Relaxed structures from a DFT study of Co on Si's site in CoSi2 (Fm-3m)

They can include metastable forms and reference structures, such as a clean host or a free molecule. Learned potentials proposed many of the starting structures, and made any amorphous part.

A periodic cell (Co33Si63, net moment 1.3 μB), relaxed in PBEsol:
96
Lattice="0 -10.6246 0 -10.6246 0 0 0 0 -10.6246" pbc="T T T"
Co -7.971 -7.965 -10.616
Co -10.622 -5.315 -10.616
Si -9.302 -9.304 -9.304
Si -6.638 -9.299 -9.299
Si -3.983 -9.294 -9.294
Si -1.317 -9.286 -9.286
Si -9.296 -6.64 -9.289
Si -6.632 -6.635 -9.304
Si -3.984 -6.64 -9.297
Si -1.336 -6.646 -9.304
Si -9.291 -3.976 -9.304
Si -6.651 -3.995 -9.286
Si -3.986 -3.987 -9.294
Si -1.331 -3.982 -9.299
Si -9.296 -1.328 -9.297
Si -6.643 -1.329 -9.294
Si -3.984 -1.328 -9.297
Si -1.325 -1.327 -9.294
Co -7.971 -10.616 -7.965
Co -10.61 -7.954 -7.954
Co -5.32 -7.965 -7.965
Co -7.983 -5.327 -7.954
Co -2.648 -5.315 -7.965
Co -10.622 -2.664 -7.965
Co -5.313 -2.657 -7.97
Co -2.655 0.001 -7.97
Si -9.296 -9.289 -6.64
Si -6.632 -9.304 -6.635
Si -3.984 -9.297 -6.64
Si -1.336 -9.304 -6.646
Co -9.296 -6.64 -6.64
Si -6.648 -6.64 -6.64
Si -3.984 -6.64 -6.64
Si -1.321 -6.64 -6.64
Si -9.296 -3.992 -6.64
Si -6.632 -3.976 -6.646
Si -3.984 -3.984 -6.64
Si -1.336 -3.976 -6.635
Si -9.296 -1.328 -6.64
Si -6.64 -1.328 -6.64
Si -3.984 -1.328 -6.64
Si -1.328 -1.328 -6.64
Co -10.622 -10.616 -5.315
Co -7.983 -7.954 -5.327
Co -2.648 -7.965 -5.315
Co -10.61 -5.327 -5.327
Co -5.32 -5.315 -5.315
Co -7.971 -2.664 -5.315
Co -2.655 -2.657 -5.311
Co -5.313 0.001 -5.311
Si -9.291 -9.304 -3.976
Si -6.651 -9.286 -3.995
Si -3.986 -9.294 -3.987
Si -1.331 -9.299 -3.982
Si -9.296 -6.64 -3.992
Si -6.632 -6.646 -3.976
Si -3.984 -6.64 -3.984
Si -1.336 -6.635 -3.976
Si -9.302 -3.976 -3.976
Si -6.638 -3.982 -3.982
Si -3.983 -3.987 -3.987
Si -1.317 -3.995 -3.995
Si -9.296 -1.328 -3.984
Si -6.643 -1.327 -3.987
Si -3.984 -1.328 -3.984
Si -1.325 -1.329 -3.987
Co -10.622 -7.965 -2.664
Co -5.313 -7.97 -2.657
Co -7.971 -5.315 -2.664
Co -2.655 -5.311 -2.657
Co -5.313 -2.657 -2.657
Co -0.002 -2.657 -2.657
Co -7.967 0.001 -2.657
Co -2.655 0.001 -2.657
Si -9.296 -9.297 -1.328
Si -6.643 -9.294 -1.329
Si -3.984 -9.297 -1.328
Si -1.325 -9.294 -1.327
Si -9.296 -6.64 -1.328
Si -6.64 -6.64 -1.328
Si -3.984 -6.64 -1.328
Si -1.328 -6.64 -1.328
Si -9.296 -3.984 -1.328
Si -6.643 -3.987 -1.327
Si -3.984 -3.984 -1.328
Si -1.325 -3.987 -1.329
Si -9.296 -1.328 -1.328
Si -6.64 -1.328 -1.328
Si -3.984 -1.328 -1.328
Si -1.328 -1.328 -1.328
Co -2.655 -7.97 0.001
Co -5.313 -5.311 0.001
Co -7.967 -2.657 0.001
Co -2.655 -2.657 0.001
Co -5.313 0.001 0.001
Co -0.002 0.001 0.001

A periodic cell (Co33Si63, net moment 2.5 μB), relaxed in r2SCAN:
96
Lattice="0 -10.6305 0 -10.6305 0 0 0 0 -10.6305" pbc="T T T"
Co 0 -10.627 -10.627
Co -2.654 -7.973 -10.627
Co -5.319 -5.315 -10.627
Co -7.973 -2.661 -10.627
Si -9.301 -9.307 -9.307
Si -6.64 -9.306 -9.306
Si -3.983 -9.303 -9.303
Si -1.316 -9.288 -9.288
Si -9.302 -6.644 -9.321
Si -6.639 -6.645 -9.307
Si -3.986 -6.644 -9.304
Si -1.334 -6.643 -9.307
Si -9.302 -3.982 -9.307
Si -6.657 -4 -9.288
Si -3.99 -3.986 -9.303
Si -1.333 -3.983 -9.306
Si -9.302 -1.329 -9.304
Si -6.643 -1.333 -9.303
Si -3.986 -1.329 -9.298
Si -1.33 -1.325 -9.303
Co -2.654 -10.627 -7.973
Co -10.613 -7.955 -7.955
Co -5.313 -7.975 -7.975
Co -7.991 -5.333 -7.955
Co -2.66 -5.313 -7.975
Co -5.319 -2.661 -7.973
Co -0.002 -2.656 -7.975
Co -7.971 -0.002 -7.975
Si -9.302 -9.321 -6.644
Si -6.639 -9.307 -6.645
Si -3.986 -9.304 -6.644
Si -1.334 -9.307 -6.643
Co -9.302 -6.644 -6.644
Si -6.625 -6.644 -6.644
Si -3.986 -6.644 -6.644
Si -1.348 -6.644 -6.644
Si -9.302 -3.967 -6.644
Si -6.639 -3.982 -6.643
Si -3.986 -3.984 -6.644
Si -1.334 -3.982 -6.645
Si -9.302 -1.329 -6.644
Si -6.642 -1.329 -6.644
Si -3.986 -1.329 -6.644
Si -1.331 -1.329 -6.644
Co -5.319 -10.627 -5.315
Co -7.991 -7.955 -5.333
Co -2.66 -7.975 -5.313
Co -10.613 -5.333 -5.333
Co -5.313 -5.313 -5.313
Co -7.971 -2.656 -5.313
Co -2.654 -2.661 -5.315
Co -0.002 -0.002 -5.313
Si -9.302 -9.307 -3.982
Si -6.657 -9.288 -4
Si -3.99 -9.303 -3.986
Si -1.333 -9.306 -3.983
Si -9.302 -6.644 -3.967
Si -6.639 -6.643 -3.982
Si -3.986 -6.644 -3.984
Si -1.334 -6.645 -3.982
Si -9.301 -3.982 -3.982
Si -6.64 -3.983 -3.983
Si -3.983 -3.986 -3.986
Si -1.316 -4 -4
Si -9.302 -1.329 -3.984
Si -6.643 -1.325 -3.986
Si -3.986 -1.329 -3.99
Si -1.33 -1.333 -3.986
Co -7.973 -10.627 -2.661
Co -5.319 -7.973 -2.661
Co -0.002 -7.975 -2.656
Co -7.971 -5.313 -2.656
Co -2.654 -5.315 -2.661
Co -5.314 -2.656 -2.656
Co 0 -2.661 -2.661
Co -2.659 -0.001 -2.656
Si -9.302 -9.304 -1.329
Si -6.643 -9.303 -1.333
Si -3.986 -9.298 -1.329
Si -1.33 -9.303 -1.325
Si -9.302 -6.644 -1.329
Si -6.642 -6.644 -1.329
Si -3.986 -6.644 -1.329
Si -1.331 -6.644 -1.329
Si -9.302 -3.984 -1.329
Si -6.643 -3.986 -1.325
Si -3.986 -3.99 -1.329
Si -1.33 -3.986 -1.333
Si -9.302 -1.329 -1.329
Si -6.648 -1.329 -1.329
Si -3.986 -1.329 -1.329
Si -1.325 -1.329 -1.329
Co -7.971 -7.975 -0.002
Co -0.002 -5.313 -0.002
Co -2.659 -2.656 -0.001
Co -5.314 -0.001 -0.001

A periodic cell (Co33Si63, net moment 2 μB), relaxed in RPBE:
96
Lattice="0 -10.7811 0 -10.7811 0 0 0 0 -10.7811" pbc="T T T"
Co -8.087 -8.085 -10.776
Co 0.001 -5.391 -10.776
Si -9.437 -9.442 -9.442
Si -6.735 -9.437 -9.437
Si -4.041 -9.432 -9.432
Si -1.338 -9.424 -9.424
Si -9.433 -6.738 -9.436
Si -6.73 -6.734 -9.442
Si -4.043 -6.738 -9.435
Si -1.356 -6.742 -9.442
Si -6.748 -4.053 -9.424
Si -9.43 -4.035 -9.442
Si -4.045 -4.044 -9.432
Si -1.351 -4.039 -9.437
Si -9.433 -1.348 -9.435
Si -6.739 -1.35 -9.432
Si -4.043 -1.348 -9.433
Si -1.346 -1.346 -9.432
Co -8.087 -10.776 -8.085
Co -10.771 -8.075 -8.075
Co -5.395 -8.085 -8.085
Co -8.096 -5.401 -8.075
Co -2.691 -5.391 -8.085
Co -5.392 -2.696 -8.087
Co 0.001 -2.7 -8.085
Co -2.694 0.001 -8.087
Si -9.433 -9.436 -6.738
Si -6.73 -9.442 -6.734
Si -4.043 -9.435 -6.738
Si -1.356 -9.442 -6.742
Co -9.433 -6.738 -6.738
Si -6.735 -6.738 -6.738
Si -4.043 -6.738 -6.738
Si -1.35 -6.738 -6.738
Si -9.433 -4.04 -6.738
Si -6.73 -4.035 -6.742
Si -4.043 -4.041 -6.738
Si -1.356 -4.035 -6.734
Si -9.433 -1.348 -6.738
Si -6.737 -1.348 -6.738
Si -4.043 -1.348 -6.738
Si -1.349 -1.348 -6.738
Co 0.001 -10.776 -5.391
Co -8.096 -8.075 -5.401
Co -2.691 -8.085 -5.391
Co -10.771 -5.401 -5.401
Co -5.395 -5.391 -5.391
Co -8.087 -2.7 -5.391
Co -2.694 -2.696 -5.389
Co -5.392 0.001 -5.389
Si -6.748 -9.424 -4.053
Si -1.338 -4.053 -4.053
Si -9.43 -9.442 -4.035
Si -4.045 -9.432 -4.044
Si -1.351 -9.437 -4.039
Si -9.433 -6.738 -4.04
Si -6.73 -6.742 -4.035
Si -4.043 -6.738 -4.041
Si -1.356 -6.734 -4.035
Si -9.437 -4.035 -4.035
Si -6.735 -4.039 -4.039
Si -4.041 -4.044 -4.044
Si -9.433 -1.348 -4.041
Si -6.739 -1.346 -4.044
Si -4.043 -1.348 -4.044
Si -1.346 -1.35 -4.044
Co -5.392 -8.087 -2.696
Co 0.001 -8.085 -2.7
Co -8.087 -5.391 -2.7
Co -2.694 -5.389 -2.696
Co -5.39 -2.695 -2.695
Co -0.001 -2.696 -2.696
Co -8.084 0.001 -2.696
Co -2.695 0 -2.695
Si -9.433 -9.435 -1.348
Si -6.739 -9.432 -1.35
Si -4.043 -9.433 -1.348
Si -1.346 -9.432 -1.346
Si -9.433 -6.738 -1.348
Si -6.737 -6.738 -1.348
Si -4.043 -6.738 -1.348
Si -1.349 -6.738 -1.348
Si -9.433 -4.041 -1.348
Si -6.739 -4.044 -1.346
Si -4.043 -4.044 -1.348
Si -1.346 -4.044 -1.35
Si -9.433 -1.348 -1.348
Si -6.739 -1.348 -1.348
Si -4.043 -1.348 -1.348
Si -1.347 -1.348 -1.348
Co -2.694 -8.087 0.001
Co -5.392 -5.389 0.001
Co -8.084 -2.696 0.001
Co -2.695 -2.695 0
Co -5.39 0 0
Co -0.001 0.001 0.001
